Relaxed structures from a DFT study of these cases:
- an O vacancy with added Cl near the interface of amorphous HfO2 on amorphous In2O3
- an O vacancy near the interface of amorphous HfO2 on amorphous In2O3

They can include metastable forms and reference structures, such as a clean host or a free molecule. Learned potentials proposed many of the starting structures, and made any amorphous part.

A periodic cell (ClHf40In52O157, net moment 1 μB), relaxed in r2SCAN:
250
Lattice="11 0 0 0 11 0 0 0 26.2338" pbc="T T T"
O 10.885 9.491 0.003
O 9.527 7.141 0.247
Hf 7.718 8.152 0.208
O 5.855 9.477 0.227
Hf 5.555 5.512 0.322
O 0 4.588 0.408
O 3.879 6.49 0.529
In 9.841 0.234 0.63
O 1.069 0.834 0.559
In 1.806 5.718 0.602
O 7.738 0.866 0.736
O 2.724 3.693 0.987
O 2.806 9.678 1.105
In 5.734 0.35 1.375
In 0.768 2.917 1.405
In 4.345 8.316 1.453
O 3.783 1.279 1.579
O 6.485 7.22 1.642
O 8.672 9.331 1.656
O 9.903 2.001 1.869
In 10.72 8.33 1.902
In 7.927 2.885 2.037
O 5.573 4.617 2.087
O 1.508 7.263 2.095
In 2.127 0.151 2.441
O 6.103 2.023 2.621
In 4.189 3.073 2.686
O 1.017 4.762 2.894
O 8.254 4.759 2.971
O 0.191 10.194 3.05
O 5.602 10.13 3.166
O 1.37 1.954 3.275
In 7.468 9.154 3.31
In 6.484 5.931 3.448
O 4.261 7.464 3.406
In 10.143 5.326 3.606
O 10.019 7.45 3.733
In 2.358 6.433 3.797
In 10.278 1.423 3.886
O 8.243 2.012 4.079
O 3.508 4.493 4.175
In 6.342 0.933 4.545
O 7.136 7.567 4.505
O 2.68 10.534 4.462
O 4.357 1.967 4.624
In 1.575 3.6 4.652
O 10.43 3.41 4.759
In 4.233 9.013 4.853
O 7.891 10.427 4.892
In 0.792 9.581 5.025
O 2.237 8.038 5.288
O 6.426 4.963 5.398
In 8.302 3.556 5.54
O 1.283 5.575 5.576
In 8.945 7.51 5.629
O 10.692 0.456 5.66
O 9.226 5.479 5.672
In 4.809 3.667 5.801
In 3.206 0.835 6.087
O 5.099 10.63 6.129
O 6.693 2.343 6.23
O 1.851 2.545 6.425
O 10.354 8.879 6.461
O 4.616 7.837 6.635
In 8.974 10.538 6.629
In 10.759 4.935 7.013
In 2.631 6.715 6.995
In 6.034 6.265 7.133
O 4.181 5.128 7.24
O 7.58 7.841 7.184
O 9.632 3.09 7.428
In 0.306 1.568 7.461
O 4.213 2.258 7.459
O 1.843 10.848 7.512
In 6 1.291 7.868
In 5.746 9.234 7.851
O 7.394 10.695 8.055
O 1.564 5.012 8.15
O 10.09 6.451 8.322
O 10.102 0.099 8.375
In 2.979 3.59 8.468
In 0.334 9.238 8.528
O 7.287 5.048 8.582
O 1.706 7.697 8.581
O 4.665 10.816 8.953
In 8.265 7.122 9.086
O 5.965 7.529 9.105
O 1.523 2.129 9.289
In 8.692 3.439 9.35
In 2.637 0.286 9.47
O 6.565 2.216 9.671
In 0.707 6.077 9.713
O 9.55 8.84 9.699
O 10.456 4.332 9.969
In 8.605 10.762 9.96
In 5.984 4.398 10.123
O 3.991 4.111 10.194
O 1.285 10.018 10.389
O 9.295 1.759 10.686
In 5.501 0.584 10.807
O 6.696 9.869 10.775
In 0.445 2.861 10.96
O 8 7.215 11.199
In 5.701 7.927 11.152
O 3.523 0.951 11.3
O 7.721 4.115 11.272
O 3.583 7.422 11.26
O 0.525 7.262 11.412
O 1.662 4.778 11.552
O 5.754 5.837 11.714
In 9.713 8.323 11.815
In 2.066 8.716 11.789
In 3.684 5.403 11.945
O 8.969 10.31 12.095
In 7.929 2.341 12.341
O 6.437 0.977 12.584
O 0.927 1.801 12.748
In 7.72 5.809 12.719
In 3.117 2.136 12.943
Cl 9.879 4.091 12.907
In 0.517 5.831 13.002
O 4.387 3.699 13.13
O 5.835 8.573 13.19
In 10.486 0.113 13.254
O 0.263 9.192 13.29
In 7.18 10.138 13.316
O 9.609 6.966 13.462
O 3.141 9.107 13.53
O 9.253 1.67 13.95
O 7.105 3.379 14.106
O 4.024 6.088 14.205
O 1.483 4.09 14.329
O 3.622 1.039 14.613
O 6.859 5.927 14.59
Hf 0.177 2.685 14.747
Hf 4.494 8.113 14.733
Hf 5.387 4.32 14.809
O 0.888 6.605 14.846
O 8.719 9.318 14.751
In 2.226 10.443 14.803
O 0.503 0.596 15.107
O 6.911 0.389 15.182
Hf 10.445 8.116 15.153
Hf 7.937 2.253 15.619
Hf 2.47 5.535 15.605
O 9.682 3.651 15.713
O 6.155 8.407 15.825
O 1.203 8.924 15.776
O 3.593 3.858 15.953
O 3.866 9.794 16.07
Hf 4.918 0.646 16.202
O 5.901 2.645 16.276
O 9.292 6.59 16.304
Hf 7.182 6.862 16.424
O 3.361 7.229 16.373
Hf 8.091 10.149 16.535
O 9.155 0.9 16.578
O 0.907 2.438 16.648
O 5.7 5.402 16.686
O 10.091 9.518 16.958
Hf 9.394 4.789 17.332
Hf 0.079 0.73 17.44
O 1.755 5.071 17.418
Hf 2.28 8.56 17.422
O 8.027 3.276 17.492
O 6.227 10.724 17.484
O 3.674 1.198 17.645
Hf 2.588 3.127 17.697
O 7.865 8.406 17.743
O 1.554 10.443 17.927
Hf 6.234 4.036 17.999
O 7.645 5.663 18.239
O 0.669 7.518 18.152
O 4.408 3.472 18.577
O 10.617 4.471 18.81
Hf 9.926 8.635 18.818
O 8.462 10.425 18.82
O 10.096 1.559 19.05
O 1.511 1.692 18.982
Hf 6.566 9.692 19.137
O 3.204 9.063 19.224
Hf 2.944 0.173 19.407
Hf 1.221 5.845 19.402
O 5.855 7.851 19.383
O 3.159 6.291 19.585
O 2.143 3.909 19.667
O 9.075 7.193 19.898
O 4.982 10.748 19.926
O 6.151 4.486 20.088
Hf 0.252 2.938 20.152
Hf 7.157 6.414 20.227
O 10.501 9.902 20.248
Hf 8.942 0.613 20.442
Hf 4.045 7.681 20.535
O 7.213 1.805 20.601
Hf 4.111 3.681 20.552
O 0.527 7.423 20.673
O 3.674 1.719 20.806
O 7.201 10.242 21.063
O 0.302 4.918 21.2
O 1.935 10.757 21.219
O 9.592 2.493 21.344
O 8.448 5.136 21.288
O 5.499 6.658 21.526
Hf 5.645 0.782 21.564
Hf 0.862 9.103 21.745
Hf 7.467 3.494 21.835
Hf 9.912 6.533 21.849
O 1.098 2.474 22.007
O 3.212 4.736 21.994
O 7.819 7.598 21.986
O 2.798 8.061 22.062
O 5.389 2.858 22.16
O 9.342 0.123 22.377
O 10.026 8.529 22.642
O 4.263 10.919 22.727
Hf 2.486 1.066 22.834
Hf 8.061 9.559 22.884
Hf 1.329 4.447 23.042
O 6.482 4.782 23.202
O 0.643 6.453 23.236
Hf 10.243 1.788 23.295
Hf 6.531 6.797 23.394
O 6.792 0.318 23.501
O 8.22 2.757 23.504
Hf 4.458 4.407 23.629
O 6.177 8.827 23.631
O 0.824 0.594 23.824
O 3.005 2.828 23.819
O 1.172 9.034 23.824
O 9.19 6.287 23.884
O 10.755 3.662 24.014
O 4.6 6.435 24
Hf 2.648 7.31 24.028
O 2.521 5.232 24.513
Hf 5.046 10.297 24.537
Hf 10.487 7.872 24.689
O 8.593 9.015 24.797
O 3.152 0.431 24.864
O 3.542 8.918 24.906
O 9.374 1.111 25.018
Hf 7.45 1.774 25.109
In 9.406 4.779 25.347
O 6.916 6.545 25.432
O 4.992 3.89 25.516
O 5.499 1.135 25.568
O 1.295 7.378 25.614
Hf 1.797 10.088 25.564
In 3.554 2.247 25.876
O 7.86 3.587 26.171

A periodic cell (ClHf40In52O157, charge +1), relaxed in r2SCAN:
250
Lattice="11 0 0 0 11 0 0 0 26.2338" pbc="T T T"
O 10.886 9.512 0.012
Hf 7.723 8.17 0.205
O 5.848 9.489 0.245
Hf 5.58 5.508 0.327
O 9.528 7.164 0.254
O 10.994 4.606 0.423
O 3.897 6.481 0.534
In 9.836 0.253 0.618
O 1.071 0.85 0.566
In 1.813 5.728 0.575
O 7.734 0.897 0.739
O 2.726 3.706 0.993
O 2.802 9.689 1.111
In 5.733 0.364 1.379
In 0.772 2.931 1.408
In 4.336 8.319 1.424
O 3.785 1.291 1.584
O 6.517 7.225 1.656
O 8.676 9.362 1.657
O 9.912 2.01 1.87
In 10.725 8.346 1.898
In 7.931 2.876 2.037
O 5.582 4.625 2.1
O 1.506 7.265 2.088
In 2.13 0.163 2.441
O 6.102 2.034 2.633
In 4.189 3.085 2.688
O 1.022 4.77 2.905
O 8.244 4.714 3.07
O 0.205 10.197 3.076
O 5.623 10.155 3.19
O 1.379 1.964 3.284
In 7.476 9.15 3.303
O 4.265 7.484 3.391
In 6.48 5.945 3.454
In 10.153 5.337 3.608
O 9.988 7.453 3.713
In 2.364 6.442 3.786
In 10.295 1.417 3.881
O 8.257 1.971 4.072
O 3.509 4.51 4.18
In 6.353 0.929 4.538
O 7.122 7.58 4.517
O 2.701 10.543 4.463
O 4.356 1.986 4.626
In 1.572 3.613 4.659
O 10.427 3.411 4.752
In 4.251 9.026 4.84
O 7.898 10.397 4.913
In 0.821 9.601 5.05
O 2.253 8.043 5.283
O 6.423 4.987 5.407
In 8.306 3.577 5.476
O 1.276 5.589 5.578
In 8.943 7.523 5.616
O 10.702 0.463 5.665
O 9.241 5.495 5.687
In 4.813 3.685 5.798
In 3.215 0.856 6.078
O 5.122 10.656 6.122
O 6.703 2.367 6.2
O 1.852 2.558 6.431
O 10.367 8.874 6.459
O 4.633 7.859 6.624
In 8.992 10.541 6.631
In 10.759 4.946 7.033
In 2.634 6.714 6.987
In 6.04 6.283 7.132
O 4.188 5.146 7.242
O 7.6 7.852 7.189
O 9.636 3.094 7.42
In 0.31 1.575 7.463
O 4.222 2.277 7.45
O 1.858 10.851 7.476
In 6.012 1.3 7.825
In 5.77 9.249 7.834
O 1.573 5.012 8.145
O 7.411 10.713 8.053
O 10.121 0.092 8.372
O 10.102 6.442 8.371
In 2.976 3.586 8.472
In 0.327 9.208 8.535
O 7.287 5.066 8.58
O 1.707 7.681 8.57
O 4.678 10.829 8.911
In 8.271 7.127 9.095
O 5.969 7.546 9.09
O 1.528 2.113 9.286
In 8.698 3.458 9.338
In 2.646 0.27 9.437
O 6.566 2.24 9.622
In 0.741 6.049 9.745
O 9.541 8.852 9.701
O 10.494 4.284 9.952
In 8.624 10.777 9.967
In 5.979 4.406 10.116
O 3.99 4.103 10.195
O 1.312 9.993 10.341
O 9.272 1.772 10.654
In 5.511 0.619 10.751
O 6.679 9.888 10.768
In 0.434 2.808 10.98
In 5.682 7.935 11.132
O 7.997 7.226 11.2
O 3.57 7.437 11.239
O 3.538 0.939 11.255
O 7.721 4.129 11.253
O 0.505 7.278 11.411
O 1.667 4.835 11.539
O 5.749 5.849 11.697
In 9.705 8.337 11.826
In 2.049 8.727 11.791
In 3.683 5.424 11.949
O 8.933 10.319 12.095
In 7.942 2.361 12.331
O 6.41 1.033 12.542
In 7.708 5.826 12.723
O 1.016 1.905 12.777
In 3.157 2.133 12.897
Cl 9.875 4.119 12.882
In 0.521 5.854 13.018
O 4.389 3.72 13.123
O 5.829 8.565 13.164
O 0.274 9.175 13.3
In 7.096 10.172 13.254
O 9.594 6.982 13.483
O 3.154 9.109 13.514
In 10.196 10.902 13.647
O 9.254 1.715 13.944
O 7.107 3.386 14.1
O 4.031 6.113 14.204
O 1.456 4.185 14.346
O 3.636 1.044 14.584
O 6.847 5.931 14.595
Hf 0.206 2.71 14.698
Hf 4.503 8.139 14.738
O 8.802 9.452 14.687
Hf 5.388 4.326 14.808
In 2.228 10.463 14.755
O 0.905 6.646 14.862
O 0.517 0.622 15.137
O 6.904 0.393 15.151
Hf 10.465 8.081 15.197
Hf 7.941 2.267 15.619
Hf 2.489 5.561 15.613
O 9.685 3.649 15.7
O 6.226 8.449 15.768
O 1.205 8.974 15.774
O 3.591 3.871 15.944
O 3.873 9.812 16.051
Hf 4.911 0.667 16.193
O 5.902 2.657 16.27
O 9.268 6.589 16.297
Hf 7.169 6.863 16.439
O 3.38 7.266 16.375
Hf 8.064 10.141 16.532
O 9.158 0.881 16.553
O 0.923 2.481 16.624
O 5.691 5.409 16.695
O 10.048 9.447 16.931
Hf 9.394 4.783 17.321
Hf 0.095 0.793 17.439
O 1.776 5.101 17.425
Hf 2.28 8.596 17.414
O 8.029 3.275 17.491
O 6.225 10.748 17.477
O 3.657 1.208 17.631
Hf 2.59 3.155 17.696
O 7.829 8.411 17.75
Hf 6.236 4.043 18.007
O 1.513 10.461 17.952
O 0.674 7.536 18.131
O 7.647 5.664 18.242
O 4.411 3.475 18.578
O 10.623 4.493 18.798
Hf 9.933 8.654 18.829
O 8.466 10.438 18.803
O 10.084 1.597 19.04
O 1.503 1.726 18.969
Hf 6.562 9.715 19.139
O 3.203 9.094 19.214
Hf 2.937 0.2 19.409
Hf 1.224 5.871 19.396
O 5.845 7.877 19.384
O 3.159 6.315 19.59
O 2.143 3.934 19.67
O 9.064 7.22 19.898
O 4.978 10.775 19.922
O 6.143 4.508 20.09
Hf 0.246 2.97 20.154
Hf 7.15 6.437 20.225
O 10.489 9.937 20.256
Hf 8.941 0.633 20.435
Hf 4.04 7.711 20.532
O 7.21 1.83 20.6
Hf 4.105 3.707 20.553
O 0.51 7.461 20.652
O 3.667 1.743 20.807
O 7.202 10.266 21.059
O 0.295 4.946 21.196
O 1.928 10.785 21.217
O 9.588 2.515 21.344
O 8.442 5.161 21.288
O 5.491 6.685 21.523
Hf 5.64 0.809 21.561
Hf 0.854 9.132 21.744
Hf 7.462 3.519 21.836
Hf 9.906 6.559 21.846
O 1.094 2.501 22.007
O 3.206 4.76 22
O 7.814 7.619 21.991
O 2.788 8.093 22.055
O 5.383 2.882 22.161
O 9.334 0.151 22.377
O 10.021 8.552 22.643
O 4.26 10.943 22.728
Hf 2.48 1.091 22.834
Hf 8.06 9.583 22.884
Hf 1.325 4.472 23.039
O 6.474 4.807 23.204
O 0.651 6.483 23.223
Hf 10.24 1.813 23.293
Hf 6.512 6.824 23.389
O 6.789 0.348 23.504
O 8.219 2.795 23.512
Hf 4.454 4.427 23.63
O 6.178 8.855 23.637
O 0.819 0.619 23.825
O 3.002 2.849 23.823
O 1.167 9.061 23.824
O 9.204 6.307 23.89
O 10.758 3.684 24.018
O 4.584 6.459 23.988
Hf 2.641 7.334 24.017
O 2.51 5.254 24.523
Hf 5.04 10.322 24.534
Hf 10.486 7.894 24.687
O 8.597 9.042 24.8
O 3.148 0.45 24.866
O 3.541 8.935 24.911
O 9.365 1.139 25.018
Hf 7.442 1.8 25.104
In 9.408 4.79 25.344
O 6.907 6.574 25.428
O 4.995 3.902 25.518
O 5.496 1.15 25.575
O 1.296 7.404 25.613
Hf 1.796 10.105 25.563
In 3.553 2.262 25.877
O 7.849 3.623 26.188

A periodic cell (ClHf40In52O157, charge +1), relaxed in HSE06:
250
Lattice="11 0 0 0 11 0 0 0 26.2338" pbc="T T T"
O 10.871 9.504 0.028
Hf 7.714 8.133 0.241
O 9.515 7.17 0.294
O 5.791 9.469 0.28
O 10.993 4.557 0.416
Hf 5.551 5.533 0.353
O 3.855 6.479 0.537
In 9.825 0.237 0.632
O 1.045 0.859 0.569
In 1.783 5.696 0.596
O 7.735 0.853 0.736
O 2.712 3.686 0.995
O 2.743 9.713 1.101
In 5.728 0.36 1.388
In 0.763 2.904 1.409
In 4.242 8.329 1.391
O 3.782 1.294 1.598
O 6.498 7.159 1.638
O 8.645 9.333 1.694
O 9.902 1.974 1.898
In 10.715 8.334 1.912
In 7.945 2.867 2.034
O 5.573 4.63 2.119
O 1.486 7.241 2.081
In 2.106 0.169 2.444
O 6.119 2.038 2.615
In 4.2 3.089 2.682
O 1.013 4.763 2.908
O 8.299 4.733 2.965
O 0.208 10.169 3.073
O 5.638 10.217 3.22
O 1.355 1.964 3.286
In 7.454 9.201 3.34
In 6.585 5.91 3.429
O 4.189 7.59 3.363
In 10.161 5.325 3.617
O 10.044 7.428 3.744
In 2.353 6.466 3.785
In 10.284 1.459 3.915
O 8.254 2.037 4.101
O 3.499 4.519 4.165
In 6.35 0.967 4.54
O 7.176 7.568 4.468
O 2.665 10.571 4.479
O 4.368 2.015 4.617
In 1.584 3.622 4.647
O 10.443 3.428 4.788
In 4.207 9.063 4.846
O 7.888 10.448 4.925
In 0.792 9.602 5.037
O 2.227 8.058 5.291
O 6.441 4.992 5.401
In 8.322 3.564 5.564
O 1.298 5.591 5.581
In 8.959 7.508 5.612
O 10.685 0.47 5.668
O 9.241 5.482 5.684
In 4.819 3.714 5.772
In 3.203 0.884 6.071
O 5.082 10.672 6.117
O 6.702 2.369 6.22
O 1.828 2.56 6.414
O 10.346 8.889 6.451
O 4.632 7.879 6.611
In 8.984 10.547 6.637
In 10.781 4.943 7.011
In 2.626 6.736 6.978
In 6.036 6.296 7.128
O 4.185 5.178 7.205
O 7.603 7.818 7.168
O 4.214 2.317 7.406
In 0.317 1.576 7.476
O 9.657 3.115 7.456
O 1.851 10.893 7.5
In 5.982 1.313 7.827
In 5.744 9.267 7.827
O 7.385 10.716 8.03
O 1.571 5.028 8.157
O 10.114 0.097 8.365
In 3.004 3.627 8.442
O 10.064 6.379 8.375
O 1.653 7.694 8.529
In 0.328 9.26 8.541
O 7.284 5.052 8.598
O 4.659 10.837 8.892
In 8.258 7.124 9.081
O 5.971 7.568 9.068
O 1.583 2.151 9.289
In 2.65 0.29 9.447
In 8.751 3.474 9.393
O 6.412 2.251 9.633
In 0.705 6.094 9.716
O 9.545 8.849 9.694
O 10.541 4.271 10.008
In 8.583 10.744 9.961
In 5.978 4.382 10.116
O 3.976 4.172 10.17
O 1.349 9.981 10.335
O 9.057 1.716 10.596
In 5.515 0.606 10.736
O 6.657 9.875 10.727
In 0.717 2.995 11.024
In 5.681 7.935 11.113
O 8.006 7.213 11.182
O 3.577 7.45 11.248
O 3.557 0.925 11.256
O 7.711 4.115 11.271
O 0.496 7.275 11.41
O 1.693 4.895 11.571
O 5.76 5.858 11.672
In 9.692 8.325 11.826
In 2.042 8.715 11.792
In 3.709 5.444 11.952
O 8.893 10.277 12.12
In 7.916 2.325 12.325
O 6.379 1 12.55
In 7.706 5.817 12.702
O 1.135 1.983 12.776
In 3.268 2.075 12.922
Cl 9.891 4.068 12.86
In 0.478 5.86 13.032
O 4.4 3.726 13.114
O 5.8 8.577 13.145
O 0.23 9.149 13.309
In 7.068 10.162 13.272
O 9.578 6.948 13.467
O 3.121 9.113 13.514
In 10.137 10.849 13.696
O 9.257 1.688 13.928
O 7.1 3.335 14.106
O 4.025 6.105 14.198
O 1.411 4.222 14.371
O 3.663 1.007 14.61
O 6.852 5.889 14.574
Hf 0.22 2.694 14.673
Hf 4.482 8.127 14.727
O 8.786 9.411 14.711
Hf 5.4 4.307 14.808
O 0.916 6.668 14.85
In 2.228 10.454 14.769
O 0.524 0.612 15.091
O 6.915 0.36 15.168
Hf 10.464 8.064 15.206
Hf 7.952 2.238 15.616
Hf 2.484 5.548 15.604
O 9.687 3.606 15.699
O 6.202 8.4 15.745
O 1.188 8.988 15.787
O 3.594 3.862 15.934
O 3.864 9.795 16.06
Hf 4.924 0.642 16.221
O 5.908 2.628 16.279
O 9.257 6.549 16.29
Hf 7.166 6.837 16.43
O 3.362 7.262 16.36
O 9.179 0.844 16.549
O 0.945 2.454 16.603
Hf 8.072 10.111 16.555
O 5.703 5.377 16.683
O 10.028 9.374 16.949
Hf 9.39 4.75 17.313
Hf 0.107 0.797 17.446
O 1.785 5.081 17.423
Hf 2.279 8.592 17.411
O 8.028 3.248 17.484
O 6.236 10.72 17.492
O 3.661 1.185 17.646
Hf 2.597 3.144 17.691
O 7.789 8.383 17.747
Hf 6.24 4.017 18.005
O 1.496 10.447 17.975
O 0.681 7.514 18.127
O 7.643 5.634 18.241
O 4.414 3.458 18.581
O 10.627 4.469 18.784
O 8.474 10.395 18.816
Hf 9.951 8.622 18.863
O 10.092 1.569 19.045
O 1.507 1.72 18.96
O 3.205 9.085 19.207
Hf 6.566 9.682 19.152
Hf 2.935 0.182 19.421
Hf 1.221 5.851 19.385
O 5.836 7.857 19.41
O 3.141 6.321 19.593
O 2.148 3.919 19.665
O 9.026 7.219 19.915
O 4.982 10.744 19.942
O 6.141 4.48 20.091
Hf 0.248 2.953 20.154
Hf 7.136 6.41 20.242
O 10.488 9.924 20.279
Hf 8.951 0.599 20.448
Hf 4.024 7.705 20.54
O 7.219 1.803 20.627
Hf 4.109 3.676 20.556
O 0.463 7.457 20.628
O 3.667 1.714 20.815
O 7.21 10.24 21.067
O 0.29 4.923 21.181
O 1.925 10.759 21.23
O 9.609 2.467 21.349
O 8.437 5.136 21.294
O 5.469 6.667 21.523
Hf 5.652 0.778 21.574
Hf 0.841 9.107 21.762
Hf 7.446 3.501 21.853
Hf 9.896 6.537 21.857
O 1.105 2.482 22.004
O 3.21 4.726 21.995
O 7.8 7.575 22.029
O 2.76 8.085 22.056
O 5.383 2.856 22.161
O 9.329 0.117 22.392
O 10.005 8.518 22.658
O 4.26 10.936 22.744
Hf 2.494 1.084 22.83
Hf 8.049 9.555 22.904
Hf 1.328 4.454 23.021
O 6.452 4.799 23.199
O 0.677 6.471 23.175
Hf 10.244 1.779 23.294
Hf 6.455 6.82 23.399
O 6.783 0.321 23.515
O 8.222 2.767 23.514
Hf 4.435 4.413 23.645
O 6.15 8.85 23.635
O 0.835 0.594 23.827
O 3.012 2.832 23.83
O 1.133 9.032 23.847
O 9.263 6.258 23.927
O 10.77 3.648 24.004
O 4.544 6.451 23.989
Hf 2.598 7.315 24.027
O 2.5 5.229 24.504
Hf 5.018 10.306 24.553
Hf 10.461 7.869 24.712
O 8.567 8.998 24.814
O 3.152 0.46 24.878
O 3.493 8.938 24.92
O 9.375 1.109 25.022
Hf 7.453 1.76 25.11
In 9.427 4.713 25.327
O 6.88 6.565 25.421
O 4.99 3.909 25.533
Hf 1.76 10.143 25.544
O 5.5 1.132 25.588
O 1.248 7.326 25.608
In 3.57 2.262 25.887
O 7.886 3.562 26.182
